Relaxed structures: P63/mmc La(0001) on P21/c La2SiO5(10-1)

12 cells of La(0001) on 2 of La2SiO5(10-1), with [11-20] along [010]; the film is strained by +0.0% and −0.6% in the plane and +0.5% along its normal. The learned potential PET-MAD placed the film on the substrate, for up to three pairs of terminations. DFT then relaxed up to 6 Å on each side of the interface, with the rest of the substrate held and the rest of the film rigid, and the same atoms of each slab alone.

The interface (La96O120Si24), relaxed in r2SCAN+rVV10:
240
Lattice="7.5015 0 0 0 19.363 0 0 0 43.2" pbc="T T F"
O 0.63 5.784 7.133
O 0.63 15.466 7.133
O 3.933 2.327 7.408
O 3.933 12.009 7.408
O 2.765 9.475 7.56
O 2.765 19.157 7.56
O 5.666 4.455 7.685
O 5.666 14.136 7.685
O 6.577 9.468 7.787
O 6.577 19.149 7.787
La 2.704 4.431 7.974
La 2.704 14.112 7.974
La 0.912 8.067 8.054
La 0.912 17.749 8.054
Si 6.987 5.23 8.174
Si 6.987 14.911 8.174
Si 3.107 1.221 8.267
Si 3.107 10.903 8.267
La 6.189 2.09 8.45
La 6.189 11.771 8.45
La 4.736 8.185 8.468
La 4.736 17.867 8.468
O 2.886 6.65 8.754
O 2.886 16.331 8.754
O 1.835 1.996 8.869
O 1.835 11.678 8.869
O 6.573 6.587 9.025
O 6.573 16.269 9.025
O 0.354 4.16 9.08
O 0.354 13.842 9.08
O 4.261 0.769 9.386
O 4.261 10.451 9.386
O 3.221 4.271 10.255
O 3.221 13.953 10.255
O 7.186 0.875 10.555
O 0.989 8.155 10.554
O 7.186 10.556 10.555
O 0.989 17.836 10.554
O 5.615 2.994 10.722
O 5.615 12.675 10.722
O 4.704 7.979 10.811
O 4.704 17.66 10.811
La 1.105 2.954 11.066
La 1.105 12.635 11.066
La 2.807 6.578 11.198
La 2.807 16.26 11.198
Si 4.332 3.73 11.347
Si 4.332 13.412 11.347
Si 0.565 9.488 11.419
Si 0.565 19.169 11.419
La 6.574 6.623 11.557
La 6.574 16.304 11.557
La 4.902 0.577 11.689
La 4.902 10.259 11.689
O 1.84 0.545 12.05
O 0.968 5.253 11.964
O 1.84 10.227 12.05
O 0.968 14.934 11.964
O 3.47 2.673 12.249
O 4.744 5.077 12.179
O 3.47 12.355 12.249
O 4.744 14.759 12.179
O 6.971 8.917 12.508
O 6.971 18.598 12.508
O 0.531 2.815 13.445
O 0.531 12.496 13.445
O 4.032 9.059 13.704
O 4.032 18.74 13.704
O 2.757 6.654 13.774
O 2.757 16.336 13.774
O 5.646 1.493 13.909
O 5.646 11.175 13.909
O 6.553 6.493 13.991
O 6.553 16.174 13.991
La 2.596 1.499 14.279
La 2.596 11.18 14.279
La 0.935 5.102 14.392
La 0.935 14.784 14.392
Si 6.917 2.261 14.525
Si 6.917 11.942 14.525
Si 3.166 8.004 14.612
Si 3.166 17.686 14.612
La 4.686 5.163 14.745
La 4.686 14.844 14.745
La 6.347 8.767 14.858
La 6.347 18.448 14.858
O 2.802 3.772 15.146
O 2.802 13.454 15.146
O 1.895 8.772 15.228
O 1.895 18.454 15.228
O 0.281 1.207 15.433
O 6.508 3.611 15.364
O 0.281 10.888 15.433
O 6.508 13.292 15.364
O 4.281 7.45 15.693
O 4.281 17.132 15.693
O 3.22 1.348 16.629
O 3.22 11.03 16.629
O 7.221 7.592 16.889
O 7.221 17.274 16.889
O 0.994 5.188 16.958
O 0.994 14.87 16.958
O 5.607 0.027 17.094
O 5.607 9.708 17.094
O 4.699 5.026 17.176
O 4.699 14.708 17.176
La 1.155 0.032 17.464
La 1.155 9.714 17.464
La 2.816 3.636 17.577
La 2.816 13.317 17.577
Si 4.335 0.795 17.71
Si 4.335 10.476 17.71
Si 0.585 6.538 17.797
Si 0.585 16.219 17.797
La 6.566 3.697 17.93
La 6.566 13.378 17.93
La 4.905 7.3 18.043
La 4.905 16.982 18.043
O 0.948 2.306 18.331
O 0.948 11.987 18.331
O 1.856 7.306 18.413
O 1.856 16.987 18.413
O 4.744 2.144 18.548
O 4.744 11.826 18.548
O 3.47 9.422 18.618
O 3.47 19.103 18.618
O 6.971 5.984 18.877
O 6.971 15.665 18.877
O 0.531 9.563 19.814
O 0.531 19.245 19.814
O 2.735 3.74 20.15
O 4.036 6.132 20.077
O 2.761 13.409 20.142
O 4.005 15.816 20.084
O 5.673 8.226 20.315
O 5.651 17.9 20.26
O 6.555 3.572 20.388
O 6.553 13.249 20.359
La 2.605 8.246 20.67
La 2.577 17.901 20.677
La 0.914 2.158 20.752
La 0.948 11.858 20.761
Si 6.934 9.018 20.914
Si 6.9 18.694 20.877
Si 3.159 5.092 20.985
Si 3.129 14.767 20.989
La 4.65 2.245 21.094
La 4.683 11.939 21.101
La 6.338 15.523 21.224
La 6.407 5.838 21.262
O 2.822 10.517 21.532
O 2.781 0.809 21.559
O 1.892 5.865 21.606
O 1.83 15.525 21.556
O 6.445 0.671 21.693
O 6.526 10.385 21.73
O 0.268 17.675 21.816
O 0.305 8.006 21.864
O 4.27 4.528 22.063
O 4.239 14.234 22.083
O 3.26 8.084 23.014
O 3.109 17.651 23.105
O 0.803 2.179 23.242
O 7.203 14.37 23.246
O 1.103 12.033 23.305
O 5.635 6.708 23.408
O 5.614 16.56 23.427
O 4.668 2.127 23.472
O 7.426 4.718 23.467
O 4.76 11.83 23.5
La 2.726 0.75 23.947
La 1.2 6.856 23.945
La 1.024 16.535 23.874
La 2.91 10.399 23.957
Si 4.408 7.518 24.051
Si 0.641 13.363 24.143
Si 4.334 17.236 24.132
La 6.47 0.751 24.227
Si 0.619 3.472 24.245
La 6.665 10.497 24.238
La 4.862 4.318 24.403
La 4.932 14.032 24.405
O 1.037 9.081 24.739
O 1.857 14.25 24.734
O 4.883 8.886 24.824
O 0.843 18.747 24.789
O 4.629 18.693 24.837
O 2.08 3.71 24.919
O 3.538 6.438 24.947
O 7.033 12.755 25.202
O 6.956 2.959 25.311
O 3.761 16.207 25.265
La 2.287 15.204 27.087
La 1.294 9.039 27.237
La 2.15 2.872 27.269
La 5.237 9.007 27.33
La 0.587 18.566 27.252
La 4.178 18.698 27.29
La 3.388 6.154 27.466
La 5.938 2.723 27.637
La 7.156 12.276 27.572
La 5.953 15.743 27.811
La 7.24 6.072 27.944
La 3.662 12.157 27.967
La 3.719 16.501 30.435
La 5.771 0.301 30.451
La 2.029 0.406 30.455
La 0.228 3.586 30.48
La 3.875 3.624 30.516
La 1.764 13.267 30.541
La 0.107 16.497 30.523
La 5.625 6.772 30.614
La 1.896 6.88 30.619
La 3.683 9.955 30.573
La 7.433 9.975 30.559
La 5.532 13.329 30.611
La 1.908 2.726 33.541
La 5.659 2.726 33.541
La 0.033 5.953 33.541
La 3.784 5.953 33.541
La 1.908 9.18 33.541
La 5.659 9.18 33.541
La 0.033 12.407 33.541
La 3.784 12.407 33.541
La 1.908 15.635 33.541
La 5.659 15.635 33.541
La 0.033 18.862 33.541
La 3.784 18.862 33.541
La 0.026 1.655 36.314
La 3.777 1.655 36.314
La 1.902 4.882 36.314
La 5.653 4.882 36.314
La 0.026 8.11 36.314
La 3.777 8.11 36.314
La 1.902 11.337 36.314
La 5.653 11.337 36.314
La 0.026 14.564 36.314
La 3.777 14.564 36.314
La 1.902 17.791 36.314
La 5.653 17.791 36.314

The strained slab of P63/mmc La(0001) alone (La48), relaxed in r2SCAN+rVV10:
48
Lattice="7.5015 0 0 0 19.363 0 0 0 22.4" pbc="T T F"
La 0.305 0.272 6.907
La 4.046 0.27 6.913
La 2.176 3.514 6.921
La 5.933 3.525 6.892
La 0.307 6.711 6.898
La 4.037 6.717 6.894
La 2.177 9.986 6.912
La 5.925 9.956 6.91
La 0.287 13.181 6.904
La 4.059 13.178 6.9
La 2.177 16.428 6.903
La 5.928 16.443 6.909
La 5.941 1.135 9.696
La 2.193 1.15 9.7
La 0.327 4.365 9.706
La 4.076 4.366 9.707
La 2.191 7.595 9.691
La 5.945 7.581 9.688
La 0.323 10.822 9.711
La 4.084 10.822 9.704
La 2.193 14.033 9.687
La 5.942 14.066 9.695
La 0.335 17.281 9.701
La 4.074 17.278 9.713
La 0.279 2.136 12.836
La 4.029 2.136 12.836
La 2.154 5.364 12.836
La 5.905 5.364 12.836
La 0.279 8.591 12.836
La 4.029 8.591 12.836
La 2.154 11.818 12.836
La 5.905 11.818 12.836
La 0.279 15.045 12.836
La 4.029 15.045 12.836
La 2.154 18.272 12.836
La 5.905 18.272 12.836
La 2.148 1.066 15.61
La 5.899 1.066 15.61
La 0.272 4.293 15.61
La 4.023 4.293 15.61
La 2.148 7.52 15.61
La 5.899 7.52 15.61
La 0.272 10.747 15.61
La 4.023 10.747 15.61
La 2.148 13.974 15.61
La 5.899 13.974 15.61
La 0.272 17.201 15.61
La 4.023 17.201 15.61
